Relaxed crystal structures

Pt2Au3 (R-3m), relaxed in r2SCAN:
{"group": "R-3m", "cell": {"a": 2.83, "c": 35.802}, "sites": [["Pt", "6c", 0, 0, 0.3996], ["Au", "3a", 0, 0, 0], ["Au", "6c", 0, 0, 0.1327]]}

Pt2Au2Cd (R-3m), relaxed in r2SCAN:
{"group": "R-3m", "cell": {"a": 2.897, "c": 34.697}, "sites": [["Pt", "6c", 0, 0, 0.3985], ["Cd", "3a", 0, 0, 0], ["Au", "6c", 0, 0, 0.2007]]}
